Relaxed structures from a DFT study of a free-standing (001) film of 4 cation layers cut from polar orthorhombic (Pca21) ZrO2; polar axis c, 1×2 cell, with 1 × (O²⁻ added on the positive face and O²⁻ taken off on the negative face) per 53 Å² cell

They can include metastable forms, forms that only their symmetry keeps from distorting, and reference structures, such as a clean host or a free molecule. Many lattices were held, and may come from another functional. Learned potentials proposed many of the starting structures, and made any amorphous part.

A film (32 O and 16 Zr atoms), relaxed in r2SCAN+rVV10:
48
Lattice="5.0622 0 0 0 10.5463 0 0 0 24.1" pbc="T T F"
O 2.204 6.533 7.023
O 0.197 3.721 7.433
O 5.055 8.76 7.637
O 4.483 0.993 7.934
Zr 3.373 7.675 8.136
Zr 1.152 5.289 8.219
Zr 0.843 10.327 8.468
Zr 4.076 2.797 8.709
O 4.491 6.192 8.704
O 2.569 4.084 9.269
O 2.572 9.261 9.287
O 2.18 1.408 9.391
O 2.092 6.683 9.621
O 0.13 4.275 10.067
O 0.248 9.878 10.308
O 4.583 1.917 10.514
Zr 3.459 0.156 10.725
Zr 3.638 5.569 10.744
Zr 1.425 2.83 10.833
O 4.416 7.47 10.971
Zr 1.276 8.054 10.989
O 2.792 3.963 11.915
O 2.272 1.312 12.021
O 2.665 9.295 12.032
O 2.18 6.539 12.088
O 0.506 3.231 12.724
O 4.594 5.744 12.733
O 4.619 0.544 12.836
O 0.552 8.518 13.032
Zr 3.791 2.455 13.23
Zr 3.793 7.632 13.251
Zr 1.254 5.029 13.478
Zr 1.334 10.399 13.465
O 2.454 1.304 14.498
O 2.819 3.841 14.531
O 2.427 6.457 14.503
O 2.916 9.148 14.646
O 4.809 7.081 15.137
O 4.9 1.922 15.19
O 0.414 4.539 15.354
O 0.568 9.845 15.511
Zr 3.814 0.312 15.712
Zr 1.474 7.927 15.663
Zr 3.588 5.421 15.929
Zr 1.724 2.755 15.979
O 2.661 1.203 17.009
O 2.575 7.003 16.956
O 2.711 4.079 17.077

A film (32 O and 16 Zr atoms), relaxed in r2SCAN+rVV10:
48
Lattice="5.0622 0 0 0 10.5463 0 0 0 24.2" pbc="T T F"
O 2.392 4.464 7.012
O 2.253 1.231 7.184
O 5.013 9.59 7.679
O 4.853 6.586 7.844
Zr 3.21 2.897 7.862
O 0.051 3.367 7.876
Zr 1.042 5.112 8.294
Zr 1.221 0.302 8.554
Zr 4.13 8.166 8.761
O 2.602 4.093 9.533
O 2.344 6.8 9.469
O 2.581 9.493 9.492
O 2.664 1.615 9.66
O 0.128 1.499 9.989
O 0.124 9.53 10.228
O 0.257 4.566 10.305
O 4.696 7.209 10.554
Zr 1.401 2.879 10.834
Zr 3.579 5.476 10.83
Zr 3.723 0.302 10.877
Zr 1.473 8.092 10.919
O 2.344 1.379 12.148
O 2.753 3.998 12.132
O 2.26 6.609 12.119
O 2.774 9.295 12.134
O 0.38 3.266 12.702
O 4.723 0.678 12.774
O 4.603 5.894 12.822
O 0.492 8.575 13.002
Zr 3.73 2.523 13.421
Zr 3.768 7.692 13.404
Zr 1.221 5.036 13.475
Zr 1.388 10.401 13.469
O 2.396 1.303 14.626
O 2.315 6.488 14.577
O 2.708 3.874 14.675
O 2.848 9.199 14.76
O 4.809 1.954 15.316
O 4.687 7.162 15.288
O 0.287 4.567 15.358
O 0.484 9.879 15.577
Zr 1.386 7.967 15.755
Zr 3.739 0.335 15.864
Zr 3.486 5.457 16.011
Zr 1.63 2.79 16.1
O 2.58 1.258 17.145
O 2.469 7.044 17.051
O 2.582 4.142 17.188

A film (32 O and 16 Zr atoms), relaxed in r2SCAN+rVV10:
48
Lattice="5.0622 0 0 0 10.5463 0 0 0 24.2" pbc="T T F"
O 2.972 1.411 6.99
O 2.69 8.834 7.009
O 0.011 6.575 7.351
O 0.333 3.69 7.804
Zr 1.998 10.426 7.92
O 0.128 9.78 8.109
Zr 4.074 8.082 8.167
Zr 3.787 2.621 8.3
Zr 1.014 5.435 8.579
O 2.707 4.079 9.289
O 2.554 6.708 9.33
O 2.401 1.35 9.47
O 2.887 9.332 9.598
O 4.787 1.922 9.988
O 5.005 7.159 9.977
O 0.358 4.671 10.363
Zr 1.428 2.814 10.701
Zr 3.785 0.258 10.849
Zr 3.643 5.59 10.827
Zr 1.485 8.192 10.826
O 0.603 10.004 10.93
O 2.747 4.068 11.921
O 2.387 1.461 11.968
O 2.316 6.708 12.003
O 2.895 9.312 12.254
O 0.384 3.322 12.581
O 4.664 0.846 12.699
O 4.55 6.018 12.778
O 0.476 8.36 12.773
Zr 1.253 5.143 13.248
Zr 1.227 10.334 13.169
Zr 3.71 2.527 13.293
Zr 3.704 7.862 13.578
O 2.209 1.283 14.444
O 2.6 3.852 14.439
O 2.259 6.451 14.582
O 4.8 9.694 14.634
O 2.341 9.244 15.047
O 0.199 4.472 15.067
O 4.602 1.934 15.356
O 4.515 7.15 15.543
Zr 3.514 5.248 15.671
Zr 1.418 2.766 15.83
Zr 3.484 0.345 15.989
Zr 0.648 8.63 16.018
O 2.428 4.255 16.936
O 2.113 1.305 17.024
O 4.65 9.715 17.21

A film (32 O and 16 Zr atoms), relaxed in r2SCAN+rVV10:
48
Lattice="5.0622 0 0 0 10.5463 0 0 0 24.4" pbc="T T F"
O 1.821 1.289 6.999
O 1.767 4.198 7.21
O 4.89 9.212 7.311
O 4.607 6.385 7.726
Zr 2.732 2.635 8.053
Zr 0.773 0.128 8.203
Zr 1.049 5.411 8.544
O 4.28 1.39 8.587
Zr 3.975 8.068 8.62
O 2.368 9.446 9.208
O 2.353 6.791 9.399
O 1.817 1.574 9.627
O 2.488 4.061 9.694
O 0.025 4.414 10.029
O 4.961 9.698 9.981
O 4.863 7.15 10.24
Zr 3.412 0.47 10.539
Zr 1.414 8.315 10.838
Zr 3.534 5.501 10.877
Zr 1.185 3.024 11.127
O 4.477 1.969 11.286
O 2.813 9.531 11.907
O 2.448 6.928 11.994
O 2.168 1.414 12.173
O 2.62 4.181 12.228
O 4.802 5.941 12.544
O 0.466 8.828 12.653
O 0.395 3.437 13.086
Zr 3.665 2.523 13.304
Zr 3.936 7.707 13.273
Zr 1.537 10.429 13.562
O 4.82 0.8 13.76
Zr 1.165 5.184 13.882
O 2.692 6.45 14.561
O 3.006 9.108 14.607
O 2.557 1.345 14.701
O 2.912 3.864 14.794
O 0.146 6.996 14.856
O 0.71 9.679 15.618
O 0.544 4.645 15.721
Zr 4.16 0.401 15.819
Zr 1.74 7.914 15.762
O 0.094 2.007 16.241
Zr 3.709 5.329 16.168
Zr 1.979 2.618 16.383
O 2.915 7.052 17.047
O 2.813 0.977 17.168
O 2.907 4.09 17.401

A film (32 O and 16 Zr atoms), relaxed in r2SCAN+rVV10:
48
Lattice="5.0622 0 0 0 10.5463 0 0 0 24.4" pbc="T T F"
O 1.813 1.291 6.999
O 1.766 4.2 7.211
O 4.88 9.214 7.306
O 4.609 6.387 7.713
Zr 2.726 2.634 8.053
Zr 0.767 0.126 8.201
Zr 1.041 5.411 8.544
O 4.272 1.386 8.588
Zr 3.972 8.063 8.614
O 2.362 9.441 9.202
O 2.354 6.786 9.397
O 1.81 1.57 9.625
O 2.479 4.057 9.696
O 0.015 4.403 10.021
O 4.955 9.69 9.977
O 4.867 7.137 10.227
Zr 3.405 0.465 10.535
Zr 1.411 8.309 10.832
Zr 3.53 5.494 10.876
Zr 1.178 3.019 11.126
O 4.471 1.963 11.285
O 2.803 9.53 11.901
O 2.451 6.926 11.991
O 2.161 1.41 12.17
O 2.613 4.177 12.229
O 4.804 5.932 12.539
O 0.459 8.818 12.647
O 0.388 3.429 13.086
Zr 3.659 2.513 13.302
Zr 3.936 7.693 13.274
Zr 1.531 10.419 13.554
O 4.813 0.789 13.755
Zr 1.161 5.173 13.883
O 2.69 6.437 14.561
O 3.001 9.098 14.603
O 2.551 1.334 14.697
O 2.904 3.852 14.795
O 0.145 6.984 14.854
O 0.704 9.665 15.613
O 0.537 4.633 15.721
Zr 4.153 0.387 15.813
Zr 1.738 7.904 15.76
O 0.086 1.994 16.237
Zr 3.702 5.314 16.171
Zr 1.971 2.604 16.38
O 2.91 7.039 17.046
O 2.806 0.961 17.163
O 2.899 4.074 17.401

A film (32 O and 16 Zr atoms), relaxed in r2SCAN+rVV10:
48
Lattice="5.0622 0 0 0 10.5463 0 0 0 24.3" pbc="T T F"
O 3.2 9.272 7.003
O 3.216 1.629 7.226
O 0.131 6.628 7.24
O 0.39 3.779 7.626
Zr 2.287 0.055 8.071
Zr 4.239 8.059 8.164
Zr 1.03 5.45 8.536
Zr 4.003 2.816 8.553
O 0.737 9.333 8.583
O 2.664 6.799 9.107
O 2.625 4.154 9.407
O 3.197 9.501 9.648
O 2.57 1.45 9.718
O 0.075 7.042 9.902
O 5.045 1.727 9.97
O 0.094 4.473 10.104
Zr 1.588 8.404 10.478
Zr 1.475 2.895 10.841
Zr 3.584 5.686 10.784
Zr 3.839 0.417 11.155
O 0.503 9.821 11.353
O 2.341 7.021 11.762
O 2.486 4.34 12.051
O 2.399 1.611 12.218
O 2.843 9.41 12.277
O 0.068 3.299 12.407
O 4.634 6.26 12.525
O 4.668 0.874 13.095
Zr 1.333 10.378 13.348
Zr 0.883 4.942 13.368
Zr 3.489 7.715 13.52
Zr 3.72 2.622 13.784
O 0.128 8.826 13.92
O 1.977 6.424 14.357
O 2.27 1.173 14.708
O 2.077 3.716 14.682
O 4.553 4.297 14.75
O 2.486 9.127 14.943
O 4.321 6.85 15.348
O 4.621 1.781 15.665
Zr 0.87 7.948 15.834
Zr 2.94 5.337 15.931
Zr 3.552 0.035 16.08
Zr 1.458 2.387 16.273
O 5.011 9.446 16.759
O 1.952 6.748 16.943
O 2.276 3.91 17.193
O 2.329 0.915 17.297
